Relaxed crystal structures

MgBeSn2As4 (I-4), relaxed in r2SCAN+rVV10:
{"group": "I-4", "cell": {"a": 5.787, "c": 11.729}, "sites": [["Mg", "2a", 0, 0, 0], ["Be", "2c", 0, 0.5, 0.25], ["Sn", "2b", 0, 0, 0.5], ["Sn", "2d", 0, 0.5, 0.75], ["As", "8g", 0.2217, 0.273, 0.1341]]}

CdSn2As2 (R-3m), relaxed in r2SCAN+rVV10:
{"group": "R-3m", "cell": {"a": 4.035, "c": 25.78}, "sites": [["Cd", "3a", 0, 0, 0], ["Sn", "6c", 0, 0, 0.2102], ["As", "6c", 0, 0, 0.3999]]}

CdSn2As2 (I41/amd), relaxed in r2SCAN+rVV10:
{"group": "I4_1/amd", "origin": 1, "cell": {"a": 4.364, "c": 31.072}, "sites": [["Cd", "4a", 0, 0, 0], ["As", "8e", 0, 0, 0.2019], ["Sn", "8e", 0, 0, 0.4031]]}

CdSn2As2 (R-3m), relaxed in r2SCANh:
{"group": "R-3m", "cell": {"a": 4.038, "c": 26.084}, "sites": [["Cd", "3a", 0, 0, 0], ["Sn", "6c", 0, 0, 0.2108], ["As", "6c", 0, 0, 0.4004]]}

BeCdSn2As4 (I-42m), relaxed in r2SCAN+rVV10:
{"group": "I-42m", "cell": {"a": 5.879, "c": 11.437}, "sites": [["Be", "2a", 0, 0, 0], ["Cd", "2b", 0, 0, 0.5], ["Sn", "4d", 0, 0.5, 0.25], ["As", "8i", 0.2242, 0.2242, 0.1113]]}

BeCdSn2As4 (I-4), relaxed in r2SCAN+rVV10:
{"group": "I-4", "cell": {"a": 5.816, "c": 11.735}, "sites": [["Cd", "2a", 0, 0, 0], ["Be", "2c", 0, 0.5, 0.25], ["Sn", "2b", 0, 0, 0.5], ["Sn", "2d", 0, 0.5, 0.75], ["As", "8g", 0.2248, 0.2762, 0.1354]]}

BeSnSb2 (I-42d), relaxed in r2SCAN+rVV10:
{"group": "I-42d", "cell": {"a": 6.054, "c": 12.141}, "sites": [["Be", "4a", 0, 0, 0], ["Sn", "4b", 0, 0, 0.5], ["Sb", "8d", 0.1978, 0.25, 0.125]]}

MgBeSn2As4 (I-42m), relaxed in r2SCAN+rVV10:
{"group": "I-42m", "cell": {"a": 5.877, "c": 11.334}, "sites": [["Be", "2a", 0, 0, 0], ["Mg", "2b", 0, 0, 0.5], ["Sn", "4d", 0, 0.5, 0.25], ["As", "8i", 0.2275, 0.2275, 0.1097]]}
